Relaxed surfaces of CaAl2O4 (P21/c)

Miller indices refer to the conventional cell with roughly a = 8.0 Å, b = 8.6 Å, c = 10.3 Å, beta = 94.8°. A slab's termination, or an adsorbate's site, needn't be the most stable one. Unless it was free, the lattice is the bulk crystal's, which may come from another functional.

A (100) slab (32 Al, 16 Ca and 64 O atoms), relaxed in r2SCAN with the first 52 atoms held:
112
Lattice="8.6046 0 0 0 10.2737 0 0 0 31.0164" pbc="T T F"
O 8.471 2.685 11.721
O 4.436 7.822 11.721
O 6.519 5.088 12.748
O 6.388 10.225 12.748
Al 4.783 0.612 12.968
Al 8.124 5.749 12.968
Al 0.508 2.937 13.337
O 3.74 4.702 13.252
Al 3.794 8.074 13.337
O 0.563 9.839 13.252
O 2.101 2.152 13.373
O 2.201 7.289 13.373
O 0.669 4.645 13.698
O 3.633 9.782 13.698
O 4.949 2.168 13.803
O 7.958 7.305 13.803
Al 7.674 0.3 13.875
Al 5.233 5.437 13.875
Al 3.462 3.107 13.958
Al 0.84 8.244 13.958
O 8.032 1.97 14.318
O 4.875 7.107 14.318
Ca 2.077 0.489 15.234
Ca 2.226 5.625 15.234
O 5.66 4.737 15.418
O 7.247 9.874 15.418
O 2.945 3.464 15.598
O 1.358 8.601 15.598
Ca 6.379 2.576 15.783
Ca 6.528 7.713 15.783
O 3.73 1.095 16.699
O 0.573 6.232 16.699
Al 3.372 2.764 17.142
Al 5.142 5.095 17.058
Al 0.931 7.901 17.142
Al 7.765 10.231 17.058
O 0.647 0.897 17.213
O 3.656 6.034 17.213
O 7.936 3.556 17.318
O 4.971 8.693 17.318
O 6.404 0.913 17.643
O 6.503 6.05 17.643
Al 4.81 0.128 17.679
Al 8.097 5.265 17.679
O 4.865 3.499 17.764
O 8.042 8.636 17.764
Al 0.481 2.453 18.049
Al 3.821 7.589 18.049
O 2.086 3.114 18.268
O 2.217 8.251 18.268
O 4.169 0.379 19.295
O 0.134 5.516 19.295
O 5.695 5.021 7.802
O 7.211 10.157 7.802
Ca 6.224 2.971 8.077
Ca 6.683 8.108 8.077
O 4.205 1.792 8.694
O 0.097 6.929 8.694
Al 7.886 0.334 9.305
Al 5.021 5.471 9.305
O 8.024 3.999 9.375
O 4.883 9.136 9.375
Al 5.037 0.568 9.628
O 0.746 1.256 9.576
Al 7.87 5.705 9.628
O 3.557 6.393 9.576
O 6.574 1.354 9.969
O 6.333 6.491 9.969
Al 3.665 2.722 10.056
Al 0.544 2.896 10.125
Al 0.637 7.859 10.056
Al 3.758 8.033 10.125
O 4.852 3.977 10.296
O 8.055 9.113 10.296
O 2.166 3.48 10.427
O 2.136 8.617 10.427
O 4.151 1.187 11.249
O 0.151 6.323 11.249
Ca 1.742 0.396 11.487
Ca 2.56 5.533 11.487
Ca 6.285 2.953 11.705
Ca 6.622 8.09 11.705
Ca 1.983 0.111 19.312
Ca 2.319 5.248 19.312
Ca 6.045 2.669 19.53
Ca 6.862 7.806 19.53
O 8.454 1.878 19.768
O 4.453 7.015 19.768
O 6.438 4.721 20.589
O 6.469 9.858 20.589
O 3.753 4.225 20.721
O 0.55 9.362 20.721
Al 4.847 0.169 20.892
Al 8.06 5.306 20.892
Al 7.967 0.342 20.961
O 2.272 1.711 21.047
Al 4.94 5.479 20.961
O 2.03 6.847 21.047
O 5.048 1.808 21.44
Al 0.735 2.497 21.388
O 7.859 6.945 21.44
Al 3.567 7.634 21.388
O 0.58 4.203 21.642
O 3.722 9.34 21.642
Al 3.584 2.731 21.712
Al 0.719 7.868 21.712
O 8.507 1.273 22.323
O 4.4 6.41 22.323
Ca 1.922 0.094 22.939
Ca 2.38 5.231 22.939
O 2.909 3.181 23.214
O 1.393 8.318 23.214

A (110) slab (32 Al, 16 Ca and 64 O atoms), relaxed in r2SCAN with the first 48 atoms held:
112
Lattice="10.2737 0 0 -0.6907 11.6866 0 0 0 26.5997" pbc="T T F"
O 4.702 3.747 11.258
O 3.556 9.744 11.269
Al 8.074 3.764 11.358
O 8.601 7.088 11.374
O 9.782 4.126 11.514
Ca 3.132 0.822 11.63
Al 3.107 4.429 11.59
Ca 0.489 6.312 11.591
Al 5.265 9.87 11.643
Ca 5.625 6.202 11.693
O 6.232 8.411 11.653
O 8.636 9.967 11.669
Al 0.612 2.786 11.755
Ca 8.269 0.368 12.048
O 0.897 8.704 12.081
Al 7.901 8.447 12.221
O 3.464 5.92 12.448
O 2.168 3.229 12.482
Al 2.453 9.392 12.585
O -0.049 1.456 12.679
Al 5.437 3.068 12.727
O 5.088 1.359 12.768
O 7.107 3.632 12.811
O 5.516 10.491 13.267
O 1.994 10.914 13.333
O 1.095 6.086 13.789
O 3.114 8.358 13.832
Al 2.764 6.649 13.873
O 8.251 8.262 13.921
Al 5.749 0.326 14.015
O 6.034 6.489 14.117
O 4.737 3.798 14.152
Al 0.3 1.271 14.379
O 7.305 1.014 14.518
Ca -0.067 9.35 14.552
Al 7.589 6.932 14.845
O 1.97 1.307 14.947
Ca 2.576 3.516 14.907
O 9.148 11.437 14.931
Ca 7.713 3.406 15.008
Al 5.095 5.289 15.01
Ca 5.07 8.896 14.969
Al 2.246 11.535 14.956
O 8.693 5.591 15.085
O 9.874 2.63 15.226
Al 0.128 5.954 15.242
O 3.499 5.971 15.342
O 3.955 11.66 15.331
O 1.648 6.386 7.791
O 1.973 0.498 8.047
O 3.952 2.988 8.171
O 9.105 2.982 8.234
O 6.858 0.951 8.337
Al 3.336 1.467 8.396
Ca 0.551 4.177 8.618
O 4.999 9.68 8.58
Al 0.52 7.433 8.733
O 7.134 7.673 8.938
Al 5.467 8.046 8.934
Al 8.371 1.646 8.968
O 9.677 6.154 9.131
Al 5.229 11.446 9.144
Ca 5.847 3.298 9.19
Al 2.76 6.383 9.183
O -0.326 8.965 9.226
Ca 7.874 9.915 9.208
Ca 2.512 9.952 9.226
O 9.452 0.266 9.309
O 4.478 6.721 9.302
O 4.296 0.389 9.427
Al 0.881 0.587 9.42
Al 8.115 6.444 9.807
O 1.907 7.81 9.804
O 1.284 2.097 10.231
O 2.206 5.044 10.208
O 7.218 4.998 10.305
O 0.915 11.046 10.517
O 7.774 2.2 10.594
O 6.123 10.966 10.574
Al -0.03 9.617 10.918
Al 8.231 0.101 15.681
O 0.427 7.518 16.005
O 1.388 10.438 16.026
O 6.596 10.358 16.083
O 0.984 4.719 16.295
O 5.996 4.674 16.392
O 6.917 7.621 16.369
O 6.295 1.908 16.795
Al 0.086 3.273 16.793
Al 7.321 9.13 17.179
O 3.906 9.328 17.173
O 3.723 2.997 17.297
O 9.023 9.452 17.29
O 8.528 0.753 17.374
Al 5.442 3.334 17.417
Ca 2.354 6.42 17.41
Ca -0.363 11.489 17.391
Ca 4.999 11.452 17.374
O 8.798 3.564 17.469
Al 2.282 9.959 17.456
Al -0.169 8.072 17.631
Al 2.735 1.672 17.666
O 1.067 2.045 17.661
Al 7.682 2.284 17.867
O 3.203 0.037 18.02
Ca 7.65 5.54 17.981
Al 4.865 8.251 18.204
O 1.344 8.766 18.263
O 4.249 6.729 18.429
O 9.371 6.736 18.366
O 6.228 9.22 18.553
O 6.553 3.332 18.808
